Relaxed structures from a DFT study of SiH3SiHSiH3 adsorbed on Ni/Si-terminated NiSi(111) precovered with 1.9 (Cp) per nm²

They can include metastable forms and reference structures, such as a clean host or a free molecule. Learned potentials proposed many of the starting structures, and made any amorphous part.

A slab (C15H22Ni56Si67), relaxed in rev-vdW-DF2 with the first 68 atoms held:
160
Lattice="12.7812 0 0 -2.3901 12.0786 0 0 0 27.5" pbc="T T F"
Si 12.391 1.375 6
Si 5.402 4.395 6
Si 11.195 7.415 6
Si 4.207 10.434 6
Ni 7.761 0.351 6.214
Ni 0.773 3.371 6.214
Ni 6.566 6.391 6.214
Ni -0.422 9.41 6.214
Si 2.795 2.331 6.349
Si 8.588 5.351 6.349
Si 1.6 8.37 6.349
Si 7.393 11.39 6.349
Si 8.068 2.721 6.425
Si 1.08 5.741 6.425
Si 6.873 8.76 6.425
Si -0.115 11.78 6.425
Ni 10.09 1.681 6.56
Ni 3.102 4.701 6.56
Ni 8.895 7.721 6.56
Ni 1.907 10.74 6.56
Si 5.46 0.657 6.774
Si 11.253 3.677 6.774
Si 4.265 6.697 6.774
Si 10.058 9.716 6.774
Ni 4.741 2.824 7.511
Ni 10.534 5.844 7.511
Ni 3.546 8.863 7.511
Ni 9.339 11.883 7.511
Ni 1.213 1.257 7.78
Ni 7.007 4.277 7.78
Ni 0.018 7.296 7.78
Ni 5.811 10.316 7.78
Si 7.483 0.404 8.517
Si 0.494 3.424 8.517
Si 6.288 6.443 8.517
Si -0.701 9.463 8.517
Ni 8.646 2.4 8.731
Ni 1.658 5.42 8.731
Ni 7.451 8.439 8.731
Ni 0.463 11.459 8.731
Si 10.668 1.36 8.866
Si 3.16 1.75 8.942
Si 3.68 4.379 8.866
Si 8.953 4.77 8.942
Si 9.473 7.399 8.866
Si 1.965 7.789 8.942
Si 2.485 10.419 8.866
Si 7.758 10.809 8.942
Ni 5.182 0.71 9.077
Ni 10.975 3.73 9.077
Ni 3.987 6.749 9.077
Ni 9.78 9.769 9.077
Si 6.345 2.706 9.291
Si -0.643 5.725 9.291
Si 5.15 8.745 9.291
Si -1.838 11.765 9.291
Ni -0.167 1.853 10.028
Ni 5.627 4.873 10.028
Ni -1.362 7.892 10.028
Ni 4.432 10.912 10.028
Ni 9.087 0.286 10.296
Ni 2.099 3.305 10.296
Ni 7.892 6.325 10.296
Ni 0.903 9.345 10.296
Si 8.368 2.453 11.033
Si 1.38 5.472 11.033
Si 7.173 8.492 11.033
Si 0.185 11.512 11.033
Ni 3.731 1.453 11.274
Ni 9.527 4.469 11.252
Ni 2.534 7.484 11.252
Ni 8.351 10.514 11.263
Si 5.737 0.37 11.415
Si 11.03 0.798 11.415
Si 11.539 3.41 11.391
Si 4.057 3.789 11.415
Si 4.557 6.434 11.376
Si 10.382 9.444 11.387
Si 9.856 6.806 11.463
Si 2.858 9.828 11.454
Ni 6.08 2.719 11.566
Ni -0.901 5.753 11.582
Ni 4.892 8.768 11.573
Ni -2.123 11.79 11.561
Si 6.07 10.773 11.727
Si 7.256 4.744 11.813
Si 0.245 7.783 11.839
Si 1.46 1.704 11.851
Ni 7.638 0.886 12.596
Ni 0.668 3.894 12.609
Ni 6.459 6.931 12.613
Ni -0.463 9.953 12.591
Ni 9.909 2.335 12.798
Ni 2.942 5.347 12.767
Ni 8.759 8.406 12.78
Ni 1.782 11.402 12.827
Ni 11.482 0.395 13.607
Ni 4.608 3.4 13.613
Si 9.238 4.428 13.639
Si 2.248 7.402 13.625
Si 3.422 1.371 13.671
Ni 10.435 6.461 13.692
Ni 3.464 9.41 13.671
Si 7.965 10.43 13.651
Si 11.825 2.715 13.922
Si 4.829 5.751 13.93
Si 10.67 8.878 13.922
Ni 5.679 10.728 13.875
Si -1.707 11.428 13.923
Si 6.788 2.534 13.982
Ni 6.906 4.761 14.034
Ni 1.086 1.609 14.098
Si -0.16 5.542 14.054
Ni -0.091 7.801 14.114
Si 5.614 8.527 14.078
Si 3.664 11.736 14.064
Si 9.28 0.652 14.238
Si 2.397 3.668 14.187
Si 8.204 6.746 14.195
Si 1.271 9.729 14.234
C 7.1 1.71 15.719
C 12.004 3.367 15.731
C 0.188 4.585 15.742
C 5.045 6.371 15.749
C 6.175 0.469 15.844
C 5.987 7.608 15.77
H -0.269 7.664 15.782
C 1.619 3.978 15.911
C 7.433 7.039 15.929
C 8.536 1.151 15.965
H 5.174 0.707 16.237
C 0.055 2.202 16.198
C 5.915 5.216 16.169
C 1.381 2.536 16.289
H 11.059 3.528 16.27
C 7.232 5.584 16.27
H 4.115 6.492 16.32
Si 0.425 9.036 16.282
H 5.508 4.243 16.449
H 12.409 1.245 16.498
H 9.196 1.879 16.465
H 6.862 2.443 16.512
H 2.254 4.538 16.613
H 8.034 4.943 16.641
H -0.034 5.265 16.583
H 8.064 7.601 16.633
H 5.746 8.283 16.609
H 2.163 1.885 16.685
C 4.595 11.596 16.677
C 5.887 11.974 16.751
H 10.105 9.598 17.01
H 4.185 10.674 17.09
H 6.681 11.407 17.242
H -1.304 11.588 17.262
Si -1.333 10.104 17.434
H 2.123 6.629 17.521
H 3.338 8.706 17.695
Si 1.975 8.095 17.783
H -1.166 9.823 18.897
H 1.49 8.262 19.188

A slab (C15H22Ni56Si67), relaxed in rev-vdW-DF2 with the first 68 atoms held:
160
Lattice="12.7812 0 0 -2.3901 12.0786 0 0 0 27.5" pbc="T T F"
Si 12.391 1.375 6
Si 5.402 4.395 6
Si 11.195 7.415 6
Si 4.207 10.434 6
Ni 7.761 0.351 6.214
Ni 0.773 3.371 6.214
Ni 6.566 6.391 6.214
Ni -0.422 9.41 6.214
Si 2.795 2.331 6.349
Si 8.588 5.351 6.349
Si 1.6 8.37 6.349
Si 7.393 11.39 6.349
Si 8.068 2.721 6.425
Si 1.08 5.741 6.425
Si 6.873 8.76 6.425
Si -0.115 11.78 6.425
Ni 10.09 1.681 6.56
Ni 3.102 4.701 6.56
Ni 8.895 7.721 6.56
Ni 1.907 10.74 6.56
Si 5.46 0.657 6.774
Si 11.253 3.677 6.774
Si 4.265 6.697 6.774
Si 10.058 9.716 6.774
Ni 4.741 2.824 7.511
Ni 10.534 5.844 7.511
Ni 3.546 8.863 7.511
Ni 9.339 11.883 7.511
Ni 1.213 1.257 7.78
Ni 7.007 4.277 7.78
Ni 0.018 7.296 7.78
Ni 5.811 10.316 7.78
Si 7.483 0.404 8.517
Si 0.494 3.424 8.517
Si 6.288 6.443 8.517
Si -0.701 9.463 8.517
Ni 8.646 2.4 8.731
Ni 1.658 5.42 8.731
Ni 7.451 8.439 8.731
Ni 0.463 11.459 8.731
Si 10.668 1.36 8.866
Si 3.16 1.75 8.942
Si 3.68 4.379 8.866
Si 8.953 4.77 8.942
Si 9.473 7.399 8.866
Si 1.965 7.789 8.942
Si 2.485 10.419 8.866
Si 7.758 10.809 8.942
Ni 5.182 0.71 9.077
Ni 10.975 3.73 9.077
Ni 3.987 6.749 9.077
Ni 9.78 9.769 9.077
Si 6.345 2.706 9.291
Si -0.643 5.725 9.291
Si 5.15 8.745 9.291
Si -1.838 11.765 9.291
Ni -0.167 1.853 10.028
Ni 5.627 4.873 10.028
Ni -1.362 7.892 10.028
Ni 4.432 10.912 10.028
Ni 9.087 0.286 10.296
Ni 2.099 3.305 10.296
Ni 7.892 6.325 10.296
Ni 0.903 9.345 10.296
Si 8.368 2.453 11.033
Si 1.38 5.472 11.033
Si 7.173 8.492 11.033
Si 0.185 11.512 11.033
Ni 3.73 1.448 11.251
Ni 9.531 4.471 11.267
Ni 2.555 7.495 11.272
Ni 8.33 10.51 11.269
Si 5.745 0.399 11.391
Si 11.045 0.767 11.418
Si 11.539 3.405 11.384
Si 4.577 6.409 11.408
Si 10.322 9.418 11.424
Si 2.848 9.857 11.41
Si 4.062 3.785 11.491
Si 9.846 6.803 11.462
Ni 6.092 2.744 11.604
Ni -0.903 5.745 11.575
Ni 4.863 8.767 11.555
Ni -2.103 11.773 11.565
Si 7.245 4.751 11.749
Si 0.271 7.75 11.732
Si 1.458 1.724 11.816
Si 6.06 10.756 11.852
Ni 7.655 0.861 12.61
Ni 0.655 3.91 12.615
Ni 6.51 6.923 12.555
Ni -0.551 9.935 12.59
Ni 9.921 2.319 12.773
Ni 2.972 5.393 12.793
Ni 8.754 8.337 12.83
Ni 1.724 11.392 12.794
Ni 11.595 0.36 13.61
Si 3.438 1.408 13.638
Ni 3.295 9.441 13.595
Ni 4.636 3.436 13.728
Si 9.175 4.361 13.665
Ni 10.399 6.374 13.678
Si 2.16 7.401 13.658
Si 8.021 10.399 13.667
Si 11.805 2.714 13.937
Ni 6.858 4.715 13.909
Ni -0.132 7.697 13.879
Si 5.277 8.374 13.911
Si 3.644 11.759 13.92
Ni 1.107 1.737 14.036
Si 4.904 5.843 14.004
Si -1.384 11.588 13.977
Si 6.843 2.504 14.092
Si -0.233 5.493 14.084
Si 10.625 8.701 14.06
Ni 5.68 10.638 14.1
Si 9.385 0.624 14.186
Si 2.401 3.736 14.2
Si 1.097 9.7 14.225
Si 8.142 6.629 14.271
C 6.218 0.306 15.735
C -1.071 10.755 15.71
C 7.184 1.524 15.762
C 12.016 3.331 15.757
C 0.168 4.576 15.774
C 10.779 9.52 15.834
C 8.616 0.916 15.918
C 1.619 4.018 15.93
C 0.363 10.191 15.954
C 0.116 2.181 16.168
H 9.786 9.763 16.242
C 4.663 11.212 16.185
H 5.276 0.459 16.281
C 1.431 2.56 16.265
H 11.087 3.446 16.331
C 5.99 11.547 16.278
H 12.499 1.205 16.451
H 4.237 10.255 16.486
H 1.025 10.912 16.461
H -1.307 11.488 16.505
H 9.252 1.47 16.625
H 2.24 1.926 16.636
H 6.963 2.192 16.612
H 2.245 4.581 16.637
H -0.076 5.249 16.614
Si 7.714 6.95 16.574
C -1.193 8.555 16.65
C 0.101 8.926 16.723
H 6.772 10.894 16.672
H 4.639 7.951 17.032
H 8.648 3.943 17.107
H 11.175 7.632 17.06
H 8.269 8.266 17.064
H 0.895 8.352 17.208
H 4.874 5.546 17.252
Si 5.548 6.858 17.5
Si 8.917 5.284 17.718
H 10.395 5.514 17.651
H 5.707 7.015 18.984
H 8.538 5.208 19.165

A slab (C15H22Ni56Si67), relaxed in rev-vdW-DF2 with the first 68 atoms held:
160
Lattice="12.7812 0 0 -2.3901 12.0786 0 0 0 27.5" pbc="T T F"
Si 12.391 1.375 6
Si 5.402 4.395 6
Si 11.195 7.415 6
Si 4.207 10.434 6
Ni 7.761 0.351 6.214
Ni 0.773 3.371 6.214
Ni 6.566 6.391 6.214
Ni -0.422 9.41 6.214
Si 2.795 2.331 6.349
Si 8.588 5.351 6.349
Si 1.6 8.37 6.349
Si 7.393 11.39 6.349
Si 8.068 2.721 6.425
Si 1.08 5.741 6.425
Si 6.873 8.76 6.425
Si -0.115 11.78 6.425
Ni 10.09 1.681 6.56
Ni 3.102 4.701 6.56
Ni 8.895 7.721 6.56
Ni 1.907 10.74 6.56
Si 5.46 0.657 6.774
Si 11.253 3.677 6.774
Si 4.265 6.697 6.774
Si 10.058 9.716 6.774
Ni 4.741 2.824 7.511
Ni 10.534 5.844 7.511
Ni 3.546 8.863 7.511
Ni 9.339 11.883 7.511
Ni 1.213 1.257 7.78
Ni 7.007 4.277 7.78
Ni 0.018 7.296 7.78
Ni 5.811 10.316 7.78
Si 7.483 0.404 8.517
Si 0.494 3.424 8.517
Si 6.288 6.443 8.517
Si -0.701 9.463 8.517
Ni 8.646 2.4 8.731
Ni 1.658 5.42 8.731
Ni 7.451 8.439 8.731
Ni 0.463 11.459 8.731
Si 10.668 1.36 8.866
Si 3.16 1.75 8.942
Si 3.68 4.379 8.866
Si 8.953 4.77 8.942
Si 9.473 7.399 8.866
Si 1.965 7.789 8.942
Si 2.485 10.419 8.866
Si 7.758 10.809 8.942
Ni 5.182 0.71 9.077
Ni 10.975 3.73 9.077
Ni 3.987 6.749 9.077
Ni 9.78 9.769 9.077
Si 6.345 2.706 9.291
Si -0.643 5.725 9.291
Si 5.15 8.745 9.291
Si -1.838 11.765 9.291
Ni -0.167 1.853 10.028
Ni 5.627 4.873 10.028
Ni -1.362 7.892 10.028
Ni 4.432 10.912 10.028
Ni 9.087 0.286 10.296
Ni 2.099 3.305 10.296
Ni 7.892 6.325 10.296
Ni 0.903 9.345 10.296
Si 8.368 2.453 11.033
Si 1.38 5.472 11.033
Si 7.173 8.492 11.033
Si 0.185 11.512 11.033
Ni 3.73 1.448 11.251
Ni 9.531 4.471 11.268
Ni 2.554 7.495 11.272
Ni 8.33 10.51 11.269
Si 5.745 0.4 11.39
Si 11.045 0.767 11.418
Si 11.539 3.405 11.384
Si 4.577 6.409 11.408
Si 10.322 9.418 11.424
Si 2.848 9.858 11.41
Si 4.062 3.785 11.491
Si 9.846 6.803 11.462
Ni 6.092 2.744 11.604
Ni -0.904 5.745 11.575
Ni 4.863 8.767 11.554
Ni -2.103 11.773 11.565
Si 7.245 4.751 11.749
Si 0.271 7.75 11.733
Si 1.458 1.725 11.816
Si 6.06 10.756 11.852
Ni 7.655 0.861 12.61
Ni 0.655 3.91 12.615
Ni 6.51 6.923 12.555
Ni -0.551 9.936 12.59
Ni 9.921 2.32 12.773
Ni 2.972 5.394 12.793
Ni 8.754 8.337 12.829
Ni 1.725 11.393 12.793
Ni 11.596 0.36 13.61
Si 3.438 1.409 13.639
Ni 3.296 9.442 13.594
Ni 4.636 3.436 13.728
Si 9.175 4.362 13.666
Ni 10.399 6.374 13.677
Si 2.161 7.402 13.658
Si 8.021 10.399 13.667
Si 11.805 2.715 13.937
Ni 6.858 4.716 13.909
Ni -0.131 7.698 13.881
Si 5.278 8.374 13.911
Si 3.645 11.759 13.92
Ni 1.107 1.738 14.036
Si 4.904 5.843 14.003
Si -1.384 11.589 13.978
Si 6.842 2.505 14.091
Si -0.233 5.494 14.083
Si 10.625 8.702 14.058
Ni 5.68 10.638 14.099
Si 9.385 0.625 14.186
Si 2.4 3.737 14.2
Si 1.098 9.701 14.224
Si 8.142 6.63 14.271
C 6.219 0.307 15.735
C -1.071 10.755 15.71
C 7.184 1.526 15.761
C 12.015 3.332 15.756
C 0.167 4.577 15.773
C 10.78 9.52 15.833
C 8.617 0.918 15.917
C 1.618 4.019 15.93
C 0.364 10.191 15.953
C 0.115 2.182 16.168
H 9.788 9.761 16.242
C 4.665 11.214 16.185
H 5.277 0.46 16.281
C 1.43 2.561 16.265
H 11.085 3.448 16.331
C 5.992 11.549 16.278
H 12.498 1.207 16.451
H 4.239 10.256 16.487
H 1.025 10.911 16.462
H -1.306 11.487 16.505
H 9.253 1.473 16.624
H 2.239 1.928 16.636
H 6.963 2.194 16.611
H 2.244 4.582 16.637
H -0.077 5.251 16.613
Si 7.708 6.962 16.572
C -1.191 8.552 16.645
C 0.104 8.924 16.719
H 6.774 10.897 16.672
H 4.633 7.963 17.027
H 11.178 7.627 17.052
H 8.259 8.282 17.055
H 8.621 3.957 17.151
H 4.867 5.558 17.245
H 0.898 8.349 17.201
Si 5.541 6.869 17.495
H 10.391 5.521 17.636
Si 8.911 5.307 17.731
H 5.698 7.026 18.98
H 8.555 5.264 19.184

A slab (C15H22Ni56Si67), relaxed in rev-vdW-DF2 with the first 68 atoms held:
160
Lattice="12.7812 0 0 -2.3901 12.0786 0 0 0 27.5" pbc="T T F"
Si 12.391 1.375 6
Si 5.402 4.395 6
Si 11.195 7.415 6
Si 4.207 10.434 6
Ni 7.761 0.351 6.214
Ni 0.773 3.371 6.214
Ni 6.566 6.391 6.214
Ni -0.422 9.41 6.214
Si 2.795 2.331 6.349
Si 8.588 5.351 6.349
Si 1.6 8.37 6.349
Si 7.393 11.39 6.349
Si 8.068 2.721 6.425
Si 1.08 5.741 6.425
Si 6.873 8.76 6.425
Si -0.115 11.78 6.425
Ni 10.09 1.681 6.56
Ni 3.102 4.701 6.56
Ni 8.895 7.721 6.56
Ni 1.907 10.74 6.56
Si 5.46 0.657 6.774
Si 11.253 3.677 6.774
Si 4.265 6.697 6.774
Si 10.058 9.716 6.774
Ni 4.741 2.824 7.511
Ni 10.534 5.844 7.511
Ni 3.546 8.863 7.511
Ni 9.339 11.883 7.511
Ni 1.213 1.257 7.78
Ni 7.007 4.277 7.78
Ni 0.018 7.296 7.78
Ni 5.811 10.316 7.78
Si 7.483 0.404 8.517
Si 0.494 3.424 8.517
Si 6.288 6.443 8.517
Si -0.701 9.463 8.517
Ni 8.646 2.4 8.731
Ni 1.658 5.42 8.731
Ni 7.451 8.439 8.731
Ni 0.463 11.459 8.731
Si 10.668 1.36 8.866
Si 3.16 1.75 8.942
Si 3.68 4.379 8.866
Si 8.953 4.77 8.942
Si 9.473 7.399 8.866
Si 1.965 7.789 8.942
Si 2.485 10.419 8.866
Si 7.758 10.809 8.942
Ni 5.182 0.71 9.077
Ni 10.975 3.73 9.077
Ni 3.987 6.749 9.077
Ni 9.78 9.769 9.077
Si 6.345 2.706 9.291
Si -0.643 5.725 9.291
Si 5.15 8.745 9.291
Si -1.838 11.765 9.291
Ni -0.167 1.853 10.028
Ni 5.627 4.873 10.028
Ni -1.362 7.892 10.028
Ni 4.432 10.912 10.028
Ni 9.087 0.286 10.296
Ni 2.099 3.305 10.296
Ni 7.892 6.325 10.296
Ni 0.903 9.345 10.296
Si 8.368 2.453 11.033
Si 1.38 5.472 11.033
Si 7.173 8.492 11.033
Si 0.185 11.512 11.033
Ni 3.73 1.448 11.251
Ni 9.531 4.471 11.268
Ni 2.554 7.494 11.272
Ni 8.33 10.51 11.269
Si 5.745 0.399 11.39
Si 11.045 0.767 11.418
Si 11.539 3.404 11.384
Si 4.577 6.409 11.407
Si 10.321 9.418 11.423
Si 2.848 9.857 11.409
Si 4.063 3.784 11.491
Si 9.846 6.803 11.461
Ni 6.092 2.744 11.604
Ni -0.903 5.745 11.575
Ni 4.863 8.766 11.554
Ni -2.103 11.772 11.565
Si 7.245 4.75 11.749
Si 0.271 7.75 11.733
Si 1.458 1.724 11.816
Si 6.06 10.756 11.852
Ni 7.655 0.86 12.61
Ni 0.655 3.909 12.615
Ni 6.51 6.922 12.554
Ni -0.55 9.935 12.59
Ni 9.921 2.319 12.773
Ni 2.972 5.393 12.792
Ni 8.753 8.335 12.828
Ni 1.725 11.392 12.793
Ni 11.596 0.358 13.611
Si 3.438 1.407 13.639
Ni 3.297 9.44 13.593
Ni 4.636 3.435 13.727
Si 9.175 4.36 13.666
Ni 10.398 6.372 13.676
Si 2.161 7.401 13.658
Si 8.021 10.397 13.666
Si 11.806 2.713 13.937
Ni 6.858 4.714 13.909
Ni -0.131 7.696 13.882
Si 5.279 8.372 13.91
Si 3.645 11.758 13.918
Ni 1.107 1.736 14.036
Si 4.904 5.842 14.003
Si -1.383 11.587 13.979
Si 6.843 2.503 14.092
Si -0.233 5.492 14.083
Si 10.624 8.701 14.054
Ni 5.68 10.636 14.098
Si 9.386 0.623 14.186
Si 2.401 3.736 14.199
Si 1.099 9.7 14.222
Si 8.141 6.629 14.27
C 6.219 0.304 15.735
C -1.07 10.749 15.711
C 7.184 1.522 15.762
C 12.016 3.33 15.756
C 0.167 4.575 15.773
C 10.78 9.514 15.829
C 8.617 0.914 15.917
C 1.619 4.018 15.929
C 0.364 10.184 15.951
C 0.117 2.18 16.166
H 9.788 9.754 16.241
C 4.665 11.21 16.183
H 5.277 0.456 16.28
C 1.432 2.56 16.263
H 11.087 3.444 16.331
C 5.992 11.545 16.276
H 12.501 1.204 16.449
H 4.239 10.252 16.484
H 1.025 10.901 16.465
H -1.306 11.479 16.508
H 9.253 1.468 16.624
H 2.241 1.927 16.634
H 6.963 2.19 16.612
H 2.245 4.582 16.636
H -0.076 5.248 16.613
Si 7.707 6.956 16.572
C -1.191 8.541 16.635
C 0.105 8.912 16.709
H 6.774 10.892 16.67
H 11.178 7.614 17.036
H 4.631 7.962 17.026
H 8.621 3.948 17.123
H 8.263 8.272 17.06
H 4.864 5.557 17.244
H 0.899 8.334 17.187
Si 5.539 6.868 17.493
Si 8.899 5.29 17.727
H 10.379 5.509 17.66
H 5.696 7.024 18.978
H 8.519 5.224 19.174
